Relaxed structures from a DFT study of BuOH adsorbed on Ru(0001), with a quarter layer of O in hcp hollows (2×2)

They can include metastable forms and reference structures, such as a clean host or a free molecule. Learned potentials proposed many of the starting structures, and made any amorphous part.

A slab (C4H10O5Ru64), relaxed in r2SCAN+rVV10 with the first 32 atoms held:
83
Lattice="10.788 0 0 -5.394 9.3427 0 0 0 28" pbc="T T F"
Ru 0 1.557 5
Ru 2.697 1.557 5
Ru 5.394 1.557 5
Ru 8.091 1.557 5
Ru -1.349 3.893 5
Ru 1.349 3.893 5
Ru 4.045 3.893 5
Ru 6.743 3.893 5
Ru -2.697 6.229 5
Ru 0 6.229 5
Ru 2.697 6.229 5
Ru 5.394 6.229 5
Ru -4.045 8.564 5
Ru -1.349 8.564 5
Ru 1.349 8.564 5
Ru 4.045 8.564 5
Ru 1.349 0.779 7.126
Ru 4.045 0.779 7.126
Ru 6.743 0.779 7.126
Ru 9.44 0.779 7.126
Ru 0 3.114 7.126
Ru 2.697 3.114 7.126
Ru 5.394 3.114 7.126
Ru 8.091 3.114 7.126
Ru -1.349 5.45 7.126
Ru 1.349 5.45 7.126
Ru 4.045 5.45 7.126
Ru 6.743 5.45 7.126
Ru -2.697 7.786 7.126
Ru 0 7.786 7.126
Ru 2.697 7.786 7.126
Ru 5.394 7.786 7.126
Ru 0.007 1.553 9.217
Ru 5.402 1.552 9.216
Ru -2.691 6.226 9.212
Ru 2.704 6.226 9.214
Ru 2.702 1.536 9.278
Ru 8.097 1.526 9.272
Ru -1.321 3.904 9.273
Ru 1.328 3.902 9.268
Ru 4.071 3.898 9.275
Ru 6.718 3.908 9.268
Ru 0 6.202 9.266
Ru 5.402 6.201 9.27
Ru -4.018 8.575 9.271
Ru -1.373 8.58 9.266
Ru 1.379 8.572 9.271
Ru 4.02 8.576 9.269
Ru 2.7 3.129 11.318
Ru 8.09 3.112 11.267
Ru 1.263 5.42 11.337
Ru 4.142 5.411 11.349
Ru 0.001 7.787 11.264
Ru 5.393 7.787 11.267
Ru 1.428 0.722 11.355
Ru 3.979 0.727 11.355
Ru 6.833 0.724 11.364
Ru 9.361 0.729 11.364
Ru -0.013 3.205 11.355
Ru 5.41 3.203 11.354
Ru -1.265 5.404 11.361
Ru 6.668 5.41 11.363
Ru -2.696 7.874 11.359
Ru 2.697 7.859 11.372
O 0.005 1.557 12.483
O 5.413 1.554 12.492
O -2.69 6.226 12.497
O 2.701 6.181 12.527
O 2.555 3.439 13.531
H 2.593 4.408 13.595
H 3.095 0.898 13.836
H 4.441 2.959 14.278
H -4.213 8.73 14.3
C 3.395 2.867 14.579
H 0.895 1.824 14.744
C 3.003 1.43 14.795
C 1.594 1.238 15.344
C -4.223 9.118 15.325
H 3.747 0.971 15.456
H 3.221 3.463 15.48
H 5.555 8.987 15.718
H -3.545 8.495 15.914
H 1.546 1.632 16.365

A slab (C4H10O5Ru64), relaxed in r2SCAN+rVV10 with the first 32 atoms held:
83
Lattice="10.788 0 0 -5.394 9.3427 0 0 0 28" pbc="T T F"
Ru 0 1.557 5
Ru 2.697 1.557 5
Ru 5.394 1.557 5
Ru 8.091 1.557 5
Ru -1.349 3.893 5
Ru 1.349 3.893 5
Ru 4.045 3.893 5
Ru 6.743 3.893 5
Ru -2.697 6.229 5
Ru 0 6.229 5
Ru 2.697 6.229 5
Ru 5.394 6.229 5
Ru -4.045 8.564 5
Ru -1.349 8.564 5
Ru 1.349 8.564 5
Ru 4.045 8.564 5
Ru 1.349 0.779 7.126
Ru 4.045 0.779 7.126
Ru 6.743 0.779 7.126
Ru 9.44 0.779 7.126
Ru 0 3.114 7.126
Ru 2.697 3.114 7.126
Ru 5.394 3.114 7.126
Ru 8.091 3.114 7.126
Ru -1.349 5.45 7.126
Ru 1.349 5.45 7.126
Ru 4.045 5.45 7.126
Ru 6.743 5.45 7.126
Ru -2.697 7.786 7.126
Ru 0 7.786 7.126
Ru 2.697 7.786 7.126
Ru 5.394 7.786 7.126
Ru 0.007 1.553 9.217
Ru 5.402 1.552 9.216
Ru -2.691 6.226 9.212
Ru 2.704 6.226 9.214
Ru 2.702 1.536 9.278
Ru 8.097 1.526 9.273
Ru -1.321 3.904 9.273
Ru 1.328 3.902 9.268
Ru 4.071 3.898 9.275
Ru 6.718 3.908 9.268
Ru 0 6.202 9.266
Ru 5.402 6.201 9.27
Ru -4.018 8.576 9.271
Ru -1.373 8.58 9.266
Ru 1.379 8.573 9.271
Ru 4.02 8.577 9.269
Ru 2.699 3.13 11.318
Ru 8.089 3.112 11.267
Ru 1.263 5.421 11.337
Ru 4.141 5.411 11.349
Ru 0.001 7.788 11.264
Ru 5.393 7.787 11.267
Ru 1.427 0.722 11.355
Ru 3.979 0.727 11.356
Ru 6.833 0.724 11.364
Ru 9.361 0.729 11.364
Ru -0.014 3.206 11.354
Ru 5.41 3.203 11.354
Ru -1.265 5.404 11.361
Ru 6.668 5.41 11.363
Ru -2.697 7.874 11.359
Ru 2.697 7.86 11.372
O 0.005 1.558 12.483
O 5.412 1.555 12.492
O -2.69 6.226 12.497
O 2.701 6.181 12.527
O 2.55 3.446 13.527
H 2.585 4.415 13.594
H 3.05 0.902 13.853
H 4.428 2.945 14.282
H -4.288 8.776 14.317
C 3.38 2.872 14.581
C 2.965 1.442 14.809
H 0.863 1.873 14.758
C -4.288 9.164 15.342
C 1.553 1.276 15.358
H 3.701 0.978 15.474
H 3.212 3.48 15.475
H 5.491 9.049 15.739
H -3.617 8.531 15.929
H 1.514 1.673 16.379

A slab (C4H10O5Ru64), relaxed in r2SCAN+rVV10 with the first 32 atoms held:
83
Lattice="10.788 0 0 -5.394 9.3427 0 0 0 28" pbc="T T F"
Ru 0 1.557 5
Ru 2.697 1.557 5
Ru 5.394 1.557 5
Ru 8.091 1.557 5
Ru -1.349 3.893 5
Ru 1.349 3.893 5
Ru 4.045 3.893 5
Ru 6.743 3.893 5
Ru -2.697 6.229 5
Ru 0 6.229 5
Ru 2.697 6.229 5
Ru 5.394 6.229 5
Ru -4.045 8.564 5
Ru -1.349 8.564 5
Ru 1.349 8.564 5
Ru 4.045 8.564 5
Ru 1.349 0.779 7.126
Ru 4.045 0.779 7.126
Ru 6.743 0.779 7.126
Ru 9.44 0.779 7.126
Ru 0 3.114 7.126
Ru 2.697 3.114 7.126
Ru 5.394 3.114 7.126
Ru 8.091 3.114 7.126
Ru -1.349 5.45 7.126
Ru 1.349 5.45 7.126
Ru 4.045 5.45 7.126
Ru 6.743 5.45 7.126
Ru -2.697 7.786 7.126
Ru 0 7.786 7.126
Ru 2.697 7.786 7.126
Ru 5.394 7.786 7.126
Ru 0.007 1.552 9.213
Ru 5.403 1.552 9.215
Ru -2.691 6.225 9.212
Ru 2.705 6.225 9.216
Ru 2.705 1.533 9.274
Ru 8.099 1.527 9.27
Ru -1.324 3.907 9.267
Ru 1.331 3.906 9.268
Ru 4.068 3.901 9.279
Ru 6.716 3.908 9.268
Ru 0.005 6.2 9.273
Ru 5.397 6.199 9.275
Ru -4.018 8.572 9.27
Ru -1.372 8.577 9.268
Ru 1.379 8.575 9.273
Ru 4.022 8.58 9.269
Ru 1.429 0.716 11.348
Ru 2.688 3.102 11.315
Ru 8.09 3.113 11.264
Ru -0.016 3.204 11.338
Ru 0.002 7.788 11.267
Ru 5.394 7.787 11.268
Ru 3.981 0.723 11.354
Ru 6.837 0.729 11.363
Ru 9.374 0.741 11.369
Ru 5.406 3.204 11.354
Ru -1.265 5.402 11.362
Ru 1.266 5.417 11.355
Ru 4.136 5.408 11.362
Ru 6.669 5.408 11.363
Ru -2.698 7.873 11.361
Ru 2.701 7.875 11.365
O 0.033 1.58 12.519
O 5.417 1.557 12.488
O -2.688 6.227 12.499
O 2.702 6.219 12.489
O 2.401 3.105 13.513
H 1.543 2.682 13.676
H 3.649 0.716 14.002
H 4.293 3.092 14.252
H 1.2 0.915 14.597
C 3.315 2.749 14.587
H -3.079 8.034 14.64
C 3.315 1.268 14.889
C 1.972 0.71 15.349
H 3.011 3.335 15.46
C -3.359 8.546 15.566
H 4.077 1.091 15.658
H -4.323 8.149 15.886
H 1.656 1.216 16.268
H -2.616 8.288 16.325

A slab (C4H10O5Ru64), relaxed in r2SCAN+rVV10 with the first 32 atoms held:
83
Lattice="10.788 0 0 -5.394 9.3427 0 0 0 28" pbc="T T F"
Ru 0 1.557 5
Ru 2.697 1.557 5
Ru 5.394 1.557 5
Ru 8.091 1.557 5
Ru -1.349 3.893 5
Ru 1.349 3.893 5
Ru 4.045 3.893 5
Ru 6.743 3.893 5
Ru -2.697 6.229 5
Ru 0 6.229 5
Ru 2.697 6.229 5
Ru 5.394 6.229 5
Ru -4.045 8.564 5
Ru -1.349 8.564 5
Ru 1.349 8.564 5
Ru 4.045 8.564 5
Ru 1.349 0.779 7.126
Ru 4.045 0.779 7.126
Ru 6.743 0.779 7.126
Ru 9.44 0.779 7.126
Ru 0 3.114 7.126
Ru 2.697 3.114 7.126
Ru 5.394 3.114 7.126
Ru 8.091 3.114 7.126
Ru -1.349 5.45 7.126
Ru 1.349 5.45 7.126
Ru 4.045 5.45 7.126
Ru 6.743 5.45 7.126
Ru -2.697 7.786 7.126
Ru 0 7.786 7.126
Ru 2.697 7.786 7.126
Ru 5.394 7.786 7.126
Ru 0.008 1.553 9.217
Ru 5.402 1.552 9.216
Ru -2.69 6.226 9.212
Ru 2.704 6.226 9.214
Ru 2.701 1.536 9.278
Ru 8.098 1.525 9.272
Ru -1.321 3.903 9.274
Ru 1.327 3.902 9.268
Ru 4.071 3.898 9.275
Ru 6.718 3.908 9.268
Ru 0 6.202 9.267
Ru 5.402 6.201 9.269
Ru -4.018 8.575 9.27
Ru -1.373 8.579 9.266
Ru 1.379 8.572 9.272
Ru 4.02 8.577 9.269
Ru 2.698 3.131 11.317
Ru 8.089 3.112 11.267
Ru 1.263 5.421 11.338
Ru 4.142 5.411 11.349
Ru 0.001 7.788 11.265
Ru 5.393 7.786 11.266
Ru 1.426 0.721 11.355
Ru 3.981 0.727 11.354
Ru 6.836 0.723 11.363
Ru 9.364 0.73 11.365
Ru -0.013 3.205 11.357
Ru 5.411 3.203 11.353
Ru -1.264 5.405 11.362
Ru 6.669 5.41 11.363
Ru -2.697 7.874 11.358
Ru 2.698 7.859 11.372
O 0.01 1.558 12.487
O 5.417 1.554 12.489
O -2.69 6.225 12.498
O 2.702 6.181 12.527
O 2.546 3.434 13.534
H 2.58 4.403 13.607
H 2.989 0.953 13.715
H 4.462 2.975 14.222
C 3.423 2.856 14.545
H -1.574 8.079 14.489
C 3.074 1.401 14.718
H 5.104 0.807 15.047
H 2.083 1.302 15.173
C 4.125 0.627 15.502
H 3.267 3.422 15.467
C -1.562 8.476 15.509
H -2.539 8.264 15.951
H -0.81 7.923 16.074
H 4.18 1.007 16.529

A slab (C4H10O5Ru64), relaxed in r2SCAN+rVV10 with the first 32 atoms held:
83
Lattice="10.788 0 0 -5.394 9.3427 0 0 0 28" pbc="T T F"
Ru 0 1.557 5
Ru 2.697 1.557 5
Ru 5.394 1.557 5
Ru 8.091 1.557 5
Ru -1.349 3.893 5
Ru 1.349 3.893 5
Ru 4.045 3.893 5
Ru 6.743 3.893 5
Ru -2.697 6.229 5
Ru 0 6.229 5
Ru 2.697 6.229 5
Ru 5.394 6.229 5
Ru -4.045 8.564 5
Ru -1.349 8.564 5
Ru 1.349 8.564 5
Ru 4.045 8.564 5
Ru 1.349 0.779 7.126
Ru 4.045 0.779 7.126
Ru 6.743 0.779 7.126
Ru 9.44 0.779 7.126
Ru 0 3.114 7.126
Ru 2.697 3.114 7.126
Ru 5.394 3.114 7.126
Ru 8.091 3.114 7.126
Ru -1.349 5.45 7.126
Ru 1.349 5.45 7.126
Ru 4.045 5.45 7.126
Ru 6.743 5.45 7.126
Ru -2.697 7.786 7.126
Ru 0 7.786 7.126
Ru 2.697 7.786 7.126
Ru 5.394 7.786 7.126
Ru 0.007 1.554 9.216
Ru 5.4 1.553 9.217
Ru -2.689 6.226 9.217
Ru 2.703 6.224 9.217
Ru 2.702 1.527 9.273
Ru 8.097 1.528 9.271
Ru -1.321 3.902 9.269
Ru 1.324 3.907 9.268
Ru 4.074 3.904 9.271
Ru 6.717 3.908 9.267
Ru 0.005 6.199 9.269
Ru 5.399 6.199 9.271
Ru -4.017 8.575 9.274
Ru -1.375 8.581 9.267
Ru 1.38 8.576 9.27
Ru 4.02 8.579 9.271
Ru 2.698 3.114 11.266
Ru 8.089 3.115 11.265
Ru -0.004 7.789 11.284
Ru 5.393 7.785 11.267
Ru 1.432 0.731 11.365
Ru 3.965 0.741 11.358
Ru 6.833 0.737 11.357
Ru 9.364 0.737 11.365
Ru -0.001 3.202 11.359
Ru 5.395 3.203 11.364
Ru -1.272 5.394 11.352
Ru 1.279 5.4 11.357
Ru 4.131 5.401 11.365
Ru 6.664 5.404 11.362
Ru -2.705 7.875 11.359
Ru 2.704 7.876 11.358
O 0.007 1.554 12.496
O 5.412 1.551 12.518
O -2.692 6.224 12.491
O 2.707 6.232 12.492
H -0.215 7.76 13.205
H 0.231 5.472 13.77
H 5.054 0.603 14.118
C -0.083 8.038 14.329
H 1.004 8.112 14.463
O -0.753 9.215 14.607
H -1.751 4.328 14.736
C 0.016 5.566 14.847
H -1.751 6.81 14.787
H -0.27 3.426 15.074
C -0.702 6.887 15.086
C -0.801 4.358 15.278
H 0.993 5.571 15.339
H -0.691 7.147 16.15
H -1.029 4.392 16.346

A slab (C4H10O5Ru64), relaxed in rev-vdW-DF2 with the first 32 atoms held:
83
Lattice="10.8452 0 0 -5.4226 9.3922 0 0 0 28.1484" pbc="T T F"
Ru 0 1.565 5.027
Ru 2.711 1.565 5.027
Ru 5.423 1.565 5.027
Ru 8.134 1.565 5.027
Ru -1.356 3.914 5.027
Ru 1.356 3.914 5.027
Ru 4.066 3.914 5.027
Ru 6.779 3.914 5.027
Ru -2.711 6.262 5.027
Ru 0 6.262 5.027
Ru 2.711 6.262 5.027
Ru 5.423 6.262 5.027
Ru -4.066 8.609 5.027
Ru -1.356 8.609 5.027
Ru 1.356 8.609 5.027
Ru 4.066 8.609 5.027
Ru 1.356 0.783 7.164
Ru 4.066 0.783 7.164
Ru 6.779 0.783 7.164
Ru 9.49 0.783 7.164
Ru 0 3.131 7.164
Ru 2.711 3.131 7.164
Ru 5.423 3.131 7.164
Ru 8.134 3.131 7.164
Ru -1.356 5.479 7.164
Ru 1.356 5.479 7.164
Ru 4.066 5.479 7.164
Ru 6.779 5.479 7.164
Ru -2.711 7.827 7.164
Ru 0 7.827 7.164
Ru 2.711 7.827 7.164
Ru 5.423 7.827 7.164
Ru 2.715 1.546 9.326
Ru 8.139 1.536 9.319
Ru 0.006 1.562 9.267
Ru 5.43 1.561 9.266
Ru -1.33 3.924 9.32
Ru 1.337 3.922 9.316
Ru 4.09 3.918 9.322
Ru 6.755 3.927 9.315
Ru -0.001 6.237 9.313
Ru 5.429 6.236 9.316
Ru -2.705 6.259 9.263
Ru 2.718 6.26 9.264
Ru -4.042 8.621 9.318
Ru -1.379 8.624 9.314
Ru 1.384 8.617 9.318
Ru 4.043 8.621 9.316
Ru 8.132 3.128 11.328
Ru 0.001 7.829 11.326
Ru 5.421 7.828 11.329
Ru 1.433 0.726 11.415
Ru 4.001 0.732 11.414
Ru 6.867 0.729 11.424
Ru 9.412 0.735 11.423
Ru 2.714 3.146 11.383
Ru -0.015 3.219 11.413
Ru 5.439 3.216 11.412
Ru -1.274 5.434 11.421
Ru 4.162 5.442 11.406
Ru 6.705 5.441 11.421
Ru 1.272 5.452 11.396
Ru -2.712 7.912 11.419
Ru 2.71 7.897 11.432
O 0.005 1.565 12.549
O 5.438 1.562 12.559
O 2.716 6.211 12.595
O -2.705 6.258 12.563
O 2.57 3.474 13.6
H 2.629 4.453 13.665
H 2.943 0.895 13.983
H 4.439 2.883 14.354
H -4.477 8.879 14.592
C 3.383 2.873 14.665
C 2.892 1.469 14.931
H 0.798 1.977 14.865
C 1.477 1.391 15.502
H 3.615 0.982 15.61
H 3.257 3.515 15.553
C -4.452 9.345 15.592
H 5.375 9.302 16.004
H -3.801 8.726 16.229
H 1.463 1.86 16.502

A slab (C4H10O5Ru64), relaxed in vdW-DF2 with the first 32 atoms held:
83
Lattice="11.1785 0 0 -5.5893 9.6809 0 0 0 29.0136" pbc="T T F"
Ru 0 1.613 5.181
Ru 2.795 1.613 5.181
Ru 5.589 1.613 5.181
Ru 8.384 1.613 5.181
Ru -1.398 4.034 5.181
Ru 1.398 4.034 5.181
Ru 4.191 4.034 5.181
Ru 6.987 4.034 5.181
Ru -2.795 6.455 5.181
Ru 0 6.455 5.181
Ru 2.795 6.455 5.181
Ru 5.589 6.455 5.181
Ru -4.191 8.874 5.181
Ru -1.398 8.874 5.181
Ru 1.398 8.874 5.181
Ru 4.191 8.874 5.181
Ru 1.398 0.807 7.384
Ru 4.191 0.807 7.384
Ru 6.987 0.807 7.384
Ru 9.782 0.807 7.384
Ru 0 3.227 7.384
Ru 2.795 3.227 7.384
Ru 5.589 3.227 7.384
Ru 8.384 3.227 7.384
Ru -1.398 5.647 7.384
Ru 1.398 5.647 7.384
Ru 4.191 5.647 7.384
Ru 6.987 5.647 7.384
Ru -2.795 8.068 7.384
Ru 0 8.068 7.384
Ru 2.795 8.068 7.384
Ru 5.589 8.068 7.384
Ru 0.006 1.61 9.543
Ru 5.596 1.609 9.543
Ru -2.789 6.452 9.539
Ru 2.8 6.452 9.542
Ru 2.798 1.591 9.618
Ru 8.389 1.577 9.61
Ru -1.366 4.047 9.609
Ru 1.375 4.043 9.608
Ru 4.218 4.04 9.614
Ru 6.959 4.05 9.603
Ru -0.001 6.423 9.603
Ru 5.596 6.423 9.605
Ru -4.161 8.889 9.607
Ru -1.425 8.892 9.602
Ru 1.431 8.885 9.609
Ru 4.162 8.889 9.605
Ru 2.8 3.24 11.727
Ru 8.383 3.224 11.668
Ru 0 8.07 11.666
Ru 5.587 8.069 11.668
Ru 1.488 0.741 11.768
Ru 4.112 0.747 11.767
Ru 7.088 0.745 11.783
Ru 9.689 0.75 11.78
Ru -0.016 3.331 11.77
Ru 5.607 3.33 11.766
Ru -1.302 5.595 11.777
Ru 1.298 5.612 11.753
Ru 4.303 5.604 11.761
Ru 6.902 5.601 11.776
Ru -2.795 8.168 11.774
Ru 2.793 8.156 11.789
O 0.007 1.61 12.893
O 5.6 1.614 12.903
O 2.801 6.404 12.933
O -2.787 6.452 12.908
O 2.675 3.564 14.063
H 2.719 4.536 14.146
H 3.121 0.951 14.511
H 4.541 2.976 14.853
H -4.458 9.143 15.124
C 3.494 2.96 15.159
H 0.895 1.96 15.255
C 3.012 1.54 15.429
C 1.562 1.438 15.945
H 3.355 3.602 16.033
C -4.49 9.657 16.09
H 3.705 1.097 16.155
H -5.517 9.604 16.46
H -3.851 9.102 16.783
H 1.488 1.949 16.913
